Relaxed point defects in ZnAsCaSr2GaO4 (P4/nmm)

Each is one defect in a periodic cell, named by the atoms that it adds and removes. Nearby atoms may have rearranged, and its site needn't be the most stable one. Unless it was free, the lattice is the bulk crystal's, which may come from another functional.

Zn in place of one Ga atom (As10Ca10Ga9O40Sr20Zn11, charge -1), relaxed in r2SCAN:
100
Lattice="7.6882 -3.8441 0 3.8441 7.6882 0 0 0 20.947" pbc="T T T"
As 0.962 0.958 1.578
As 4.813 0.956 1.57
As 8.654 0.964 1.571
As 4.807 4.8 1.572
As 8.645 4.804 1.57
Ca 6.731 -0.985 3.185
Ca 2.884 -0.941 3.185
Ca 2.864 2.878 3.186
Ca 6.73 2.88 3.152
Ca 10.593 2.883 3.186
O 6.658 -2.906 4.561
O 4.808 -0.963 4.623
O 8.63 -0.893 4.563
O 2.957 0.98 4.562
O 6.701 0.973 4.574
O 4.823 2.909 4.58
O 8.635 2.852 4.578
O 2.885 4.803 4.618
O 6.758 4.788 4.573
O 4.829 6.654 4.564
Zn 0.963 0.958 4.904
Ga 4.815 0.967 4.934
Ga 8.642 0.966 4.931
Ga 4.817 4.795 4.932
Ga 8.644 4.794 4.932
Sr 6.759 -1.006 6.59
Sr 2.855 -0.922 6.591
Sr 2.842 2.851 6.589
Sr 6.729 2.88 6.62
Sr 10.615 2.91 6.588
O 4.814 0.983 6.835
O 8.626 0.965 6.833
O 4.832 4.797 6.833
O 8.645 4.777 6.834
O 0.963 0.959 6.902
O 2.896 -0.964 9.21
O 6.718 -0.963 9.208
Sr 4.812 0.95 9.224
Sr 8.659 0.964 9.224
O 2.885 2.893 9.208
O 6.73 2.88 9.212
O 10.573 2.868 9.209
Sr 4.801 4.796 9.224
Sr 8.646 4.812 9.224
Sr 0.964 0.959 9.257
Sr 2.886 -0.968 11.714
Sr 6.728 -0.959 11.713
Sr 2.89 2.88 11.712
Sr 6.729 2.881 11.717
Sr 10.569 2.879 11.714
O 0.963 0.96 11.803
O 4.808 0.96 11.776
O 8.65 0.959 11.776
O 4.808 4.803 11.776
O 8.653 4.801 11.777
O 2.888 -0.963 14.133
O 6.726 -0.962 14.135
O 2.888 2.882 14.133
O 6.731 2.882 14.135
O 10.57 2.876 14.133
Sr 0.962 0.959 14.339
Sr 4.809 0.959 14.332
Sr 8.65 0.958 14.333
Sr 4.809 4.802 14.332
Sr 8.651 4.804 14.333
Ga 2.886 -0.962 16.031
Ga 6.729 -0.964 16.034
Ga 2.887 2.88 16.03
Ga 6.731 2.882 16.032
Ga 10.571 2.879 16.031
O 6.728 -2.886 16.347
O 2.886 0.959 16.348
O 6.73 0.959 16.349
O 6.73 4.804 16.348
O 4.807 6.724 16.35
O 4.807 -0.962 16.357
O 8.652 -0.964 16.351
O 4.808 2.881 16.353
O 8.651 2.88 16.355
O 2.885 4.802 16.35
Ca 0.963 0.958 17.802
Ca 4.808 0.959 17.805
Ca 8.652 0.958 17.805
Ca 4.807 4.803 17.803
Ca 8.651 4.803 17.805
As 2.883 -0.959 19.307
As 6.734 -0.965 19.307
As 2.885 2.877 19.309
As 6.731 2.882 19.303
As 10.575 2.882 19.308
Zn 6.73 -2.885 20.93
Zn 4.808 -0.963 20.923
Zn 8.652 -0.965 20.933
Zn 2.886 0.958 20.933
Zn 6.731 0.959 20.921
Zn 4.81 2.882 20.925
Zn 8.652 2.881 20.926
Zn 2.886 4.801 20.924
Zn 6.727 4.805 20.921
Zn 4.806 6.725 20.93

Ga in place of one O atom (As10Ca10Ga11O39Sr20Zn10, charge +1), loosely relaxed in r2SCAN:
100
Lattice="7.6882 -3.8441 0 3.8441 7.6882 0 0 0 20.947" pbc="T T T"
Zn 4.68 2.914 0.028
Zn 4.697 -0.946 0.051
As 0.888 1.005 1.548
As 8.467 1.124 1.48
As 4.706 4.916 1.489
As 8.595 4.773 1.559
As 4.661 0.987 1.694
Ca 2.626 3.463 2.823
Ca 2.87 -1.286 3.058
Ca 10.602 3.002 3.128
Ca 6.752 -1.001 3.158
Ca 6.609 2.834 3.18
Ga 3.485 1.33 3.957
O 4.471 3.013 4.313
O 8.631 2.876 4.5
O 4.839 -1.234 4.578
O 8.697 -0.851 4.585
O 6.796 0.98 4.64
O 2.878 5.041 4.592
O 5.014 6.707 4.606
O 6.873 -2.933 4.668
O 6.684 4.63 4.662
Ga 1.114 0.982 4.795
Ga 4.778 4.803 4.915
Ga 8.688 1.018 5.002
Ga 8.693 4.662 4.998
Ga 5.1 0.547 5.25
Sr 2.91 -1.11 6.703
O 1.234 0.953 6.748
Sr 6.79 2.833 6.746
Sr 2.915 2.949 6.682
Sr 10.679 2.865 6.657
Sr 6.971 -1.152 6.779
O 4.81 4.723 6.825
O 8.756 0.973 6.884
O 8.721 4.659 6.881
O 5.226 0.666 7.064
O 6.905 -1.123 9.244
O 2.935 -1.031 9.204
O 2.975 2.836 9.192
O 6.792 2.846 9.23
O 10.67 2.854 9.196
Sr 1.069 0.897 9.282
Sr 8.689 0.942 9.304
Sr 4.84 4.769 9.293
Sr 8.707 4.764 9.304
Sr 4.825 0.941 9.352
Sr 2.901 -1 11.746
Sr 6.768 -0.994 11.744
Sr 2.894 2.875 11.746
Sr 6.744 2.87 11.745
Sr 10.606 2.865 11.743
O 1.008 0.932 11.778
O 4.828 0.926 11.81
O 8.678 0.95 11.785
O 4.812 4.785 11.788
O 8.672 4.781 11.792
O 2.851 -0.967 14.137
O 6.722 -0.96 14.139
O 2.844 2.889 14.138
O 6.7 2.896 14.14
O 10.544 2.897 14.148
Sr 0.949 0.957 14.34
Sr 4.787 0.958 14.337
Sr 8.631 0.967 14.339
Sr 4.778 4.807 14.342
Sr 8.634 4.808 14.34
Ga 2.848 -0.953 16.025
Ga 6.695 -0.949 16.025
Ga 2.842 2.894 16.026
Ga 6.685 2.898 16.027
Ga 10.534 2.897 16.041
O 4.768 -0.947 16.346
O 6.687 -2.865 16.37
O 8.609 -0.946 16.389
O 2.838 0.972 16.353
O 6.684 0.974 16.359
O 4.761 2.899 16.355
O 8.604 2.902 16.364
O 2.835 4.816 16.357
O 6.681 4.818 16.375
O 4.769 6.742 16.365
Ca 0.922 0.976 17.783
Ca 4.748 0.977 17.77
Ca 8.592 0.981 17.781
Ca 4.748 4.825 17.78
Ca 8.597 4.834 17.775
As 10.487 2.936 19.234
As 2.845 -0.92 19.312
As 6.592 -0.909 19.343
As 2.806 2.905 19.329
As 6.583 2.916 19.319
Zn 8.565 2.98 20.801
Zn 2.761 4.891 20.82
Zn 4.715 6.802 20.823
Zn 6.673 -2.85 20.89
Zn 8.545 -0.905 20.9
Zn 2.794 0.991 20.93
Zn 6.608 1.011 20.855
Zn 6.652 4.844 20.879

Ga in place of one O atom (As10Ca10Ga11O39Sr20Zn10, charge +3), relaxed in r2SCAN:
100
Lattice="7.6882 -3.8441 0 3.8441 7.6882 0 0 0 20.947" pbc="T T T"
Zn 4.795 -0.957 0.017
Zn 8.657 -0.958 0.011
As 4.805 4.806 1.528
As 0.939 0.918 1.621
As 4.817 1.007 1.634
As 8.556 1.004 1.588
As 8.742 4.762 1.587
Ga 2.869 0.963 3.063
Ca 2.875 3.536 3.102
Ca 6.743 6.075 3.102
Ca 6.728 -0.96 3.2
Ca 6.704 2.777 3.227
Ca 10.597 2.989 3.227
O 4.665 -0.996 4.589
O 8.79 -0.923 4.588
O 4.622 2.848 4.61
O 8.651 2.883 4.597
O 4.989 6.76 4.611
O 6.745 -2.829 4.663
O 6.713 0.909 4.664
O 6.695 4.602 4.729
O 2.919 5.008 4.729
Ga 4.823 0.937 4.959
Ga 0.947 0.985 4.96
Ga 8.641 1.001 5.045
Ga 8.661 4.765 5.046
Ga 4.806 4.805 5.079
Sr 2.885 -1.004 6.773
Sr 6.729 -0.961 6.752
O 4.671 0.928 6.811
O 1.095 0.994 6.812
Sr 2.882 2.926 6.773
Sr 6.717 2.874 6.773
Sr 10.584 2.891 6.773
O 8.623 0.975 6.899
O 4.807 4.803 6.927
O 8.678 4.792 6.899
O 2.886 -0.965 9.219
O 6.727 -0.962 9.186
O 2.882 2.884 9.219
O 6.717 2.867 9.211
O 10.583 2.898 9.211
Sr 0.98 0.958 9.314
Sr 4.788 0.962 9.315
Sr 8.643 0.96 9.342
Sr 8.657 4.804 9.342
Sr 4.805 4.805 9.355
Sr 2.885 -0.962 11.746
Sr 6.727 -0.961 11.737
Sr 2.882 2.883 11.747
Sr 6.722 2.876 11.747
Sr 10.578 2.888 11.746
O 0.963 0.966 11.776
O 4.803 0.955 11.776
O 8.646 0.963 11.796
O 4.806 4.804 11.807
O 8.654 4.803 11.796
O 2.884 -0.957 14.141
O 6.728 -0.961 14.134
O 2.882 2.879 14.141
O 6.726 2.881 14.142
O 10.573 2.885 14.143
Sr 0.962 0.96 14.31
Sr 4.805 0.961 14.31
Sr 8.65 0.962 14.314
Sr 4.805 4.805 14.319
Sr 8.648 4.804 14.314
Ga 2.884 -0.959 16.014
Ga 6.727 -0.961 16.008
Ga 2.882 2.882 16.014
Ga 6.727 2.884 16.017
Ga 10.571 2.882 16.018
O 6.728 -2.882 16.384
O 4.808 -0.958 16.382
O 8.647 -0.963 16.383
O 2.883 0.961 16.383
O 6.726 0.96 16.384
O 4.804 2.883 16.384
O 8.649 2.883 16.384
O 2.881 4.803 16.382
O 6.729 4.807 16.383
O 4.807 6.727 16.385
Ca 0.964 0.958 17.739
Ca 4.802 0.964 17.739
Ca 8.643 0.961 17.736
Ca 4.805 4.805 17.742
Ca 8.655 4.806 17.736
As 2.914 -0.978 19.344
As 2.854 2.901 19.344
As 6.713 2.901 19.327
As 10.584 2.864 19.324
As 6.725 -0.959 19.367
Zn 6.69 -2.902 20.808
Zn 2.88 0.962 20.815
Zn 6.76 0.98 20.812
Zn 4.779 2.897 20.878
Zn 8.649 2.883 20.89
Zn 2.831 4.822 20.923
Zn 6.78 4.79 20.923
Zn 4.83 6.711 20.875

Ga in place of one O atom (As10Ca10Ga11O39Sr20Zn10, charge -1, atomic moments summing to 0.9 μB), loosely relaxed in r2SCAN:
100
Lattice="7.6882 -3.8441 0 3.8441 7.6882 0 0 0 20.947" pbc="T T T"
Zn 6.735 -2.885 0.014
Zn 4.808 -0.964 0.004
Zn 8.649 -0.962 0.017
Zn 2.883 0.963 0.011
Zn 6.732 0.96 0.008
Zn 4.806 2.881 0.006
Zn 8.654 2.884 0.005
Zn 2.885 4.805 -0.001
Zn 6.726 4.802 0.008
Zn 4.81 6.727 0.016
As 0.966 0.96 1.622
As 4.811 0.959 1.61
As 8.655 0.965 1.612
As 4.803 4.8 1.609
As 8.65 4.804 1.611
Ca 2.894 -0.965 3.125
Ca 6.721 -0.959 3.126
Ca 2.889 2.893 3.129
Ca 6.73 2.882 3.141
Ca 10.571 2.871 3.129
O 6.723 -2.89 4.524
O 8.647 -0.957 4.527
O 2.892 0.965 4.524
O 4.814 6.721 4.53
O 4.807 -0.961 4.578
O 6.72 0.96 4.552
O 4.808 2.895 4.56
O 8.651 2.868 4.561
O 2.886 4.804 4.583
O 6.74 4.804 4.551
Ga 0.964 0.961 4.845
Ga 4.803 0.971 4.892
Ga 8.641 0.951 4.902
Ga 4.819 4.812 4.901
Ga 8.657 4.793 4.891
Sr 2.912 -0.976 6.585
Sr 6.704 -0.948 6.588
Sr 2.906 2.906 6.592
Sr 6.732 2.881 6.638
Sr 10.554 2.856 6.59
O 0.964 0.964 6.715
O 8.629 0.936 6.79
O 4.792 0.981 6.779
O 4.834 4.828 6.787
O 8.667 4.783 6.779
Sr 0.966 0.939 9.038
O 2.961 -1.001 9.086
O 6.639 -0.91 9.084
O 10.512 2.818 9.085
O 6.732 2.888 9.127
O 2.964 2.961 9.083
Sr 8.633 0.879 9.232
Sr 4.765 0.988 9.21
Sr 8.696 4.777 9.211
Sr 4.831 4.87 9.225
Sr 3.005 -1.151 11.697
Sr 6.6 -0.772 11.692
Sr 10.371 2.771 11.697
Sr 6.732 2.884 11.678
Sr 3.097 2.992 11.695
Ga 0.963 0.972 11.797
O 4.851 1.053 11.753
O 8.541 1.076 11.753
O 4.918 4.701 11.753
O 8.61 4.72 11.753
O 6.732 2.884 14.148
O 3.021 -1.031 14.173
O 6.594 -0.889 14.17
O 10.476 2.759 14.176
O 2.985 3.005 14.173
Sr 8.618 0.895 14.277
Sr 4.766 0.998 14.306
Sr 8.696 4.769 14.307
Sr 4.842 4.868 14.283
Sr 0.964 0.957 14.596
Ga 6.684 -0.935 16.049
Ga 2.92 2.929 16.049
Ga 6.732 2.884 16.028
Ga 2.932 -0.988 16.051
Ga 10.539 2.835 16.052
O 6.726 -2.895 16.366
O 8.641 -0.959 16.364
O 2.89 0.973 16.367
O 6.719 0.97 16.413
O 4.823 2.891 16.434
O 8.638 2.875 16.437
O 6.741 4.797 16.415
O 4.818 6.724 16.367
O 4.808 -0.961 16.512
O 2.886 4.804 16.505
Ca 0.964 0.961 17.84
Ca 4.807 0.981 17.829
Ca 8.63 0.956 17.82
Ca 4.83 4.808 17.822
Ca 8.653 4.786 17.83
As 2.883 -0.96 19.361
As 6.737 -0.968 19.363
As 2.878 2.881 19.359
As 6.729 2.881 19.367
As 10.583 2.889 19.359

Ga in place of one O atom (As10Ca10Ga11O39Sr20Zn10, charge -3), loosely relaxed in r2SCAN:
100
Lattice="7.6882 -3.8441 0 3.8441 7.6882 0 0 0 20.947" pbc="T T T"
Zn 6.728 -2.884 0.02
Zn 8.642 -0.967 0.022
Zn 2.87 0.959 0.015
Zn 6.723 0.957 0.008
Zn 4.796 2.879 0.016
Zn 8.644 2.888 0.013
Zn 6.718 4.807 0.006
Zn 4.801 6.731 0.019
As 0.957 0.959 1.635
As 4.801 0.952 1.617
As 8.648 0.964 1.614
As 4.795 4.804 1.615
As 8.639 4.81 1.616
Ca 2.891 -0.965 3.161
Ca 6.708 -0.96 3.159
Ca 2.879 2.896 3.156
Ca 6.722 2.883 3.172
Ca 10.563 2.869 3.16
O 6.711 -2.892 4.523
O 8.636 -0.95 4.534
O 2.888 0.969 4.524
O 4.809 6.715 4.538
O 4.799 -0.962 4.612
O 6.707 0.961 4.556
O 4.799 2.898 4.562
O 8.643 2.867 4.571
O 2.876 4.805 4.597
O 6.738 4.803 4.562
Ga 0.955 0.961 4.847
Ga 4.793 0.975 4.906
Ga 8.628 0.954 4.911
Ga 4.813 4.81 4.907
Ga 8.653 4.79 4.912
Sr 2.908 -0.981 6.609
Sr 6.694 -0.943 6.612
Sr 2.898 2.909 6.605
Sr 10.547 2.851 6.616
O 0.95 0.963 6.727
Sr 6.723 2.884 6.679
O 8.608 0.937 6.802
O 4.774 0.998 6.796
O 4.832 4.823 6.799
O 8.667 4.771 6.806
O 2.963 -1.031 9.069
O 6.579 -0.838 9.057
Sr 1.02 0.947 9.068
O 10.463 2.744 9.062
O 6.702 2.885 9.133
O 2.961 2.975 9.06
Sr 8.629 0.866 9.249
Sr 4.741 0.986 9.233
Sr 4.811 4.876 9.241
Sr 8.75 4.793 9.256
Sr 2.964 -1.135 11.697
Sr 6.61 -0.76 11.69
Sr 10.384 2.768 11.691
Sr 6.716 2.893 11.68
Sr 3.084 2.952 11.698
Ga 0.915 0.985 11.767
O 4.901 1.092 11.762
O 8.507 1.098 11.756
O 4.878 4.715 11.757
O 8.487 4.692 11.756
O 3.016 -1.05 14.182
O 6.574 -0.864 14.177
Sr 8.603 0.893 14.248
O 10.467 2.73 14.179
O 6.716 2.888 14.151
O 2.972 3.021 14.182
Sr 8.709 4.768 14.244
Sr 4.742 1 14.272
Sr 4.831 4.869 14.261
Sr 0.964 0.958 14.532
Ga 6.723 2.886 16.029
Ga 2.922 -0.99 16.056
Ga 6.675 -0.935 16.051
Ga 10.533 2.836 16.051
Ga 2.905 2.928 16.055
O 6.718 -2.896 16.349
O 8.63 -0.962 16.366
O 2.879 0.974 16.358
O 6.71 0.976 16.424
O 4.813 2.893 16.441
O 8.629 2.872 16.44
O 6.732 4.792 16.434
O 4.807 6.723 16.367
O 4.799 -0.958 16.532
O 2.876 4.804 16.528
Ca 0.953 0.96 17.797
Ca 4.796 0.984 17.809
Ca 8.618 0.956 17.804
Ca 4.821 4.809 17.808
Ca 8.648 4.783 17.804
As 2.87 -0.956 19.351
As 6.731 -0.97 19.355
As 2.869 2.875 19.358
As 6.719 2.882 19.368
As 10.572 2.893 19.357
Zn 4.8 -0.963 20.944
Zn 2.878 4.805 20.942

Ga in place of one O atom (As10Ca10Ga11O39Sr20Zn10, charge +2, atomic moments summing to 0.6 μB), loosely relaxed in r2SCAN:
100
Lattice="7.6882 -3.8441 0 3.8441 7.6882 0 0 0 20.947" pbc="T T T"
Zn 4.804 -0.986 0.014
Zn 8.66 -0.972 0.06
As 8.525 1.052 1.543
As 4.821 4.833 1.518
As 0.949 0.916 1.626
As 4.855 0.947 1.612
As 8.728 4.735 1.565
Ga 2.958 1.115 3.127
Ca 2.818 3.636 3.079
Ca 6.792 6.174 3.131
Ca 6.738 -0.966 3.198
Ca 6.664 2.809 3.209
Ca 10.61 3.002 3.205
O 4.757 -1.085 4.643
O 8.741 -0.881 4.636
O 4.61 2.89 4.613
O 8.634 2.885 4.552
O 5.012 6.761 4.624
O 6.778 -2.873 4.669
O 6.693 0.94 4.659
O 6.695 4.622 4.732
O 2.911 5.049 4.777
Ga 4.79 0.913 4.938
Ga 0.976 0.992 4.939
Ga 8.669 4.728 5.049
Ga 8.621 1.033 5.052
Ga 4.81 4.817 5.07
Sr 6.724 -0.961 6.707
Sr 2.883 2.937 6.736
Sr 2.909 -1.009 6.751
O 4.7 0.933 6.813
O 1.125 0.993 6.804
Sr 6.696 2.866 6.757
Sr 10.6 2.902 6.764
O 8.603 1.007 6.909
O 8.69 4.738 6.91
O 4.819 4.813 6.931
O 2.895 -0.974 9.226
O 6.737 -0.97 9.189
O 2.882 2.894 9.222
O 6.698 2.86 9.225
O 10.607 2.899 9.225
Sr 0.993 0.968 9.295
Sr 4.783 0.951 9.296
Sr 8.643 0.971 9.328
Sr 4.807 4.804 9.348
Sr 8.658 4.792 9.33
Sr 2.886 -0.959 11.744
Sr 6.727 -0.967 11.739
Sr 2.879 2.876 11.746
Sr 6.727 2.87 11.745
Sr 10.575 2.887 11.744
O 0.964 0.964 11.776
O 4.804 0.951 11.779
O 8.645 0.953 11.8
O 4.806 4.799 11.816
O 8.651 4.802 11.803
O 2.878 -0.96 14.14
O 6.724 -0.968 14.136
O 2.879 2.868 14.14
O 6.72 2.871 14.143
O 10.568 2.881 14.144
Sr 0.957 0.956 14.325
Sr 4.803 0.952 14.326
Sr 8.645 0.954 14.329
Sr 4.802 4.8 14.338
Sr 8.645 4.797 14.33
Ga 2.878 -0.965 16.022
Ga 6.722 -0.97 16.018
Ga 2.879 2.874 16.021
Ga 6.721 2.874 16.025
Ga 10.566 2.876 16.026
O 6.722 -2.888 16.378
O 4.801 -0.967 16.375
O 8.643 -0.972 16.376
O 6.721 0.949 16.381
O 2.878 0.954 16.375
O 4.798 2.874 16.375
O 8.642 2.874 16.373
O 2.876 4.795 16.364
O 6.721 4.799 16.368
O 4.802 6.722 16.377
Ca 8.644 0.947 17.757
Ca 0.963 0.951 17.763
Ca 4.793 0.954 17.763
Ca 4.795 4.798 17.762
Ca 8.643 4.8 17.757
As 2.906 -0.975 19.332
As 6.682 2.898 19.303
As 10.569 2.856 19.285
As 6.734 -0.99 19.366
As 2.852 2.889 19.352
Zn 6.711 -2.935 20.833
Zn 6.761 0.97 20.773
Zn 8.634 2.899 20.84
Zn 2.885 0.949 20.859
Zn 4.775 2.874 20.926
Zn 2.835 4.827 20.903
Zn 6.766 4.793 20.9
Zn 4.803 6.735 20.871

Ga in place of one As atom (As9Ca10Ga11O40Sr20Zn10, charge -2), relaxed in r2SCAN:
100
Lattice="7.6882 -3.8441 0 3.8441 7.6882 0 0 0 20.947" pbc="T T T"
Zn 6.811 -2.859 0.174
Zn 8.672 -1.055 0.155
Zn 2.804 0.932 0.173
Zn 4.787 6.815 0.16
As 4.891 0.921 1.58
As 8.678 1.019 1.574
As 4.777 4.734 1.573
As 8.57 4.834 1.578
Ga 0.966 0.959 1.791
Ca 2.878 -0.961 3.099
Ca 6.737 -0.967 3.1
Ca 2.886 2.876 3.099
Ca 6.73 2.881 3.096
Ca 10.574 2.886 3.099
O 6.687 -2.89 4.625
O 4.808 -0.963 4.608
O 8.648 -0.921 4.635
O 2.929 0.964 4.621
O 6.729 0.965 4.58
O 4.815 2.882 4.584
O 8.645 2.879 4.585
O 2.885 4.803 4.596
O 6.73 4.796 4.582
O 4.812 6.682 4.635
Ga 0.965 0.959 4.722
Ga 4.826 0.959 4.911
Ga 8.651 0.977 4.917
Ga 4.807 4.784 4.916
Ga 8.633 4.803 4.915
Sr 6.754 -0.991 6.548
Sr 2.86 -0.935 6.548
Sr 2.858 2.856 6.547
Sr 10.602 2.905 6.548
Sr 6.73 2.881 6.592
O 0.964 0.959 6.746
O 4.834 0.97 6.824
O 8.644 0.987 6.828
O 4.815 4.774 6.828
O 8.625 4.792 6.827
O 2.882 -0.951 9.184
O 6.735 -0.979 9.185
Sr 0.966 0.956 9.189
Sr 4.811 0.956 9.221
Sr 8.655 0.96 9.224
O 2.872 2.876 9.184
O 6.729 2.883 9.196
O 10.585 2.887 9.184
Sr 4.802 4.803 9.222
Sr 8.648 4.807 9.222
Sr 2.877 -0.958 11.711
Sr 6.736 -0.964 11.712
Sr 2.88 2.874 11.709
Sr 6.729 2.878 11.711
Sr 10.58 2.887 11.71
O 0.962 0.961 11.75
O 4.804 0.953 11.766
O 8.657 0.958 11.766
O 4.804 4.802 11.765
O 8.654 4.808 11.766
O 2.875 -0.963 14.125
O 6.739 -0.962 14.124
O 2.883 2.874 14.122
O 6.731 2.882 14.122
O 10.575 2.888 14.124
Sr 0.964 0.959 14.371
Sr 4.806 0.957 14.367
Sr 8.654 0.959 14.366
Sr 4.805 4.804 14.366
Sr 8.652 4.805 14.368
Ga 2.882 -0.966 16.044
Ga 6.734 -0.96 16.043
Ga 2.887 2.878 16.04
Ga 6.73 2.881 16.036
Ga 10.572 2.886 16.042
O 6.73 -2.881 16.337
O 4.808 -0.962 16.324
O 2.885 0.956 16.338
O 6.733 0.962 16.333
O 4.808 2.879 16.338
O 8.651 2.883 16.341
O 2.886 4.804 16.322
O 6.727 4.8 16.335
O 8.655 -0.964 16.35
O 4.804 6.726 16.351
Ca 4.804 0.951 17.846
Ca 8.663 0.955 17.848
Ca 4.796 4.807 17.848
Ca 8.655 4.811 17.847
Ca 0.964 0.959 17.869
As 2.865 -0.954 19.307
As 6.749 -0.976 19.305
As 2.884 2.854 19.317
As 6.73 2.882 19.305
As 10.577 2.905 19.324
Zn 4.807 -0.967 20.875
Zn 6.79 0.931 20.9
Zn 4.794 2.817 20.917
Zn 8.661 2.935 20.919
Zn 2.885 4.8 20.876
Zn 6.666 4.823 20.902

Ga in place of one As atom (As9Ca10Ga11O40Sr20Zn10, charge -1, atomic moments summing to 0.6 μB), relaxed in r2SCAN:
100
Lattice="7.6882 -3.8441 0 3.8441 7.6882 0 0 0 20.947" pbc="T T T"
Zn 6.817 -2.876 0.058
Zn 8.669 -1.041 0.148
Zn 2.798 0.952 0.056
Zn 4.791 6.799 0.148
As 4.808 0.928 1.572
As 8.651 1.024 1.582
As 4.805 4.733 1.581
As 8.651 4.829 1.573
Ga 0.964 0.958 1.774
Ca 2.878 -0.973 3.137
Ca 6.736 -0.954 3.137
Ca 2.875 2.885 3.135
Ca 6.729 2.88 3.125
Ca 10.584 2.876 3.135
O 6.696 -2.888 4.62
O 4.807 -0.963 4.605
O 8.646 -0.924 4.636
O 2.919 0.962 4.619
O 6.723 0.968 4.577
O 4.81 2.881 4.583
O 8.649 2.88 4.582
O 2.885 4.804 4.596
O 6.734 4.793 4.578
O 4.814 6.684 4.638
Ga 0.964 0.959 4.773
Ga 4.818 0.96 4.927
Ga 8.648 0.978 4.924
Ga 4.81 4.782 4.926
Ga 8.64 4.802 4.925
Sr 6.749 -0.986 6.578
Sr 2.866 -0.942 6.578
Sr 2.86 2.862 6.578
Sr 6.73 2.881 6.618
Sr 10.599 2.9 6.578
O 0.965 0.959 6.759
O 4.829 0.97 6.828
O 8.64 0.989 6.826
O 4.818 4.772 6.828
O 8.629 4.792 6.827
O 2.878 -0.952 9.18
O 6.735 -0.971 9.18
Sr 0.96 0.959 9.205
Sr 4.81 0.95 9.228
Sr 8.659 0.953 9.226
O 2.876 2.873 9.181
O 6.732 2.882 9.198
O 10.581 2.885 9.183
Sr 4.801 4.803 9.227
Sr 8.652 4.815 9.226
Sr 2.883 -0.961 11.704
Sr 6.734 -0.97 11.705
Sr 2.879 2.877 11.705
Sr 6.727 2.881 11.713
Sr 10.582 2.888 11.706
O 0.967 0.959 11.758
O 4.807 0.956 11.766
O 8.653 0.961 11.764
O 4.805 4.803 11.765
O 8.652 4.802 11.764
O 2.883 -0.96 14.125
O 6.734 -0.965 14.126
O 2.886 2.872 14.123
O 6.731 2.882 14.126
O 10.574 2.888 14.124
Sr 0.963 0.959 14.347
Sr 4.809 0.957 14.344
Sr 8.653 0.958 14.343
Sr 4.807 4.803 14.342
Sr 8.652 4.805 14.342
Ga 2.883 -0.963 16.033
Ga 6.733 -0.962 16.035
Ga 2.888 2.877 16.03
Ga 6.731 2.882 16.03
Ga 10.572 2.883 16.031
O 6.729 -2.883 16.348
O 4.808 -0.962 16.344
O 2.886 0.957 16.35
O 6.733 0.961 16.339
O 4.808 2.879 16.348
O 8.652 2.883 16.35
O 2.886 4.803 16.327
O 6.729 4.803 16.338
O 8.655 -0.966 16.351
O 4.805 6.727 16.35
Ca 0.963 0.958 17.83
Ca 4.805 0.955 17.818
Ca 8.661 0.954 17.816
Ca 4.8 4.808 17.815
Ca 8.655 4.807 17.818
As 2.859 -0.961 19.32
As 6.757 -0.968 19.319
As 2.878 2.873 19.324
As 6.729 2.881 19.311
As 10.581 2.889 19.327
Zn 4.807 -0.967 20.883
Zn 6.762 0.943 20.908
Zn 4.795 2.831 20.915
Zn 8.66 2.923 20.917
Zn 2.886 4.802 20.905
Zn 6.694 4.812 20.911

Ga in place of one Sr atom (As10Ca10Ga11O40Sr19Zn10, charge -1), relaxed in r2SCAN:
100
Lattice="7.6882 -3.8441 0 3.8441 7.6882 0 0 0 20.947" pbc="T T T"
Zn 2.866 0.954 -0.001
Zn 6.713 0.955 0.001
Zn 4.787 2.875 0.001
Zn 8.633 2.875 -0.001
As 8.637 0.948 1.604
As 0.944 0.954 1.603
As 4.79 0.953 1.607
As 4.787 4.797 1.601
As 8.634 4.802 1.602
Ca 10.555 2.865 3.145
Ca 2.87 -0.967 3.157
Ca 6.706 -0.965 3.164
Ca 2.862 2.877 3.174
Ca 6.715 2.868 3.158
O 6.709 -2.899 4.555
O 4.79 -0.963 4.61
O 8.621 -0.975 4.599
O 2.857 0.951 4.578
O 6.707 0.951 4.599
O 4.792 2.877 4.562
O 8.637 2.863 4.577
O 2.867 4.791 4.599
O 6.724 4.796 4.561
O 4.787 6.711 4.565
Ga 0.943 0.946 4.92
Ga 8.63 0.945 4.941
Ga 4.778 0.967 4.936
Ga 4.801 4.789 4.924
Ga 8.637 4.791 4.922
Sr 10.572 2.865 6.598
Sr 2.88 -0.971 6.667
Sr 6.683 -0.967 6.666
Sr 2.864 2.896 6.736
Sr 6.725 2.871 6.66
O 0.895 0.906 6.827
O 4.748 0.997 6.819
O 8.632 0.95 6.831
O 4.84 4.813 6.806
O 8.663 4.769 6.806
Ga 0.739 0.719 9.017
O 10.826 3.121 9.104
O 3.089 -1.143 9.151
O 6.513 -0.74 9.155
Sr 8.555 0.809 9.243
O 6.822 2.89 9.168
O 3.079 3.26 9.171
Sr 8.684 4.828 9.241
Sr 4.903 4.856 9.243
Sr 4.691 0.961 9.251
Sr 6.769 -1.09 11.647
Sr 2.777 -0.86 11.647
Sr 2.774 2.805 11.609
O 8.603 0.903 11.74
Sr 6.716 2.868 11.656
Sr 10.646 2.919 11.684
O 4.694 1.031 11.759
O 8.738 4.715 11.759
O 4.873 4.888 11.767
O 0.9 0.922 12.012
O 2.91 -0.979 14.101
O 6.675 -0.944 14.098
O 10.541 2.832 14.118
O 2.876 2.915 14.09
O 6.721 2.871 14.09
Sr 8.635 0.944 14.26
Sr 4.779 0.961 14.254
Sr 4.798 4.801 14.26
Sr 8.642 4.795 14.262
Sr 0.943 0.952 14.386
Ga 2.884 -0.974 15.989
Ga 6.699 -0.956 15.987
Ga 2.875 2.889 15.979
Ga 6.714 2.873 15.979
Ga 10.549 2.861 16.005
O 6.71 -2.892 16.331
O 8.629 -0.966 16.333
O 2.87 0.961 16.331
O 6.711 0.958 16.346
O 4.794 2.878 16.337
O 6.717 4.793 16.337
O 4.798 6.72 16.34
O 4.791 -0.968 16.378
O 8.63 2.874 16.355
O 2.869 4.795 16.379
Ca 0.948 0.957 17.783
Ca 4.79 0.962 17.77
Ca 8.629 0.951 17.775
Ca 4.799 4.795 17.771
Ca 8.634 4.794 17.775
As 2.866 -0.966 19.332
As 6.713 -0.967 19.335
As 2.87 2.875 19.333
As 6.71 2.876 19.339
As 10.555 2.875 19.333
Zn 6.71 -2.89 20.942
Zn 4.792 -0.964 20.942
Zn 8.635 -0.971 20.944
Zn 2.872 4.795 20.94
Zn 6.712 4.801 20.944
Zn 4.791 6.722 20.943
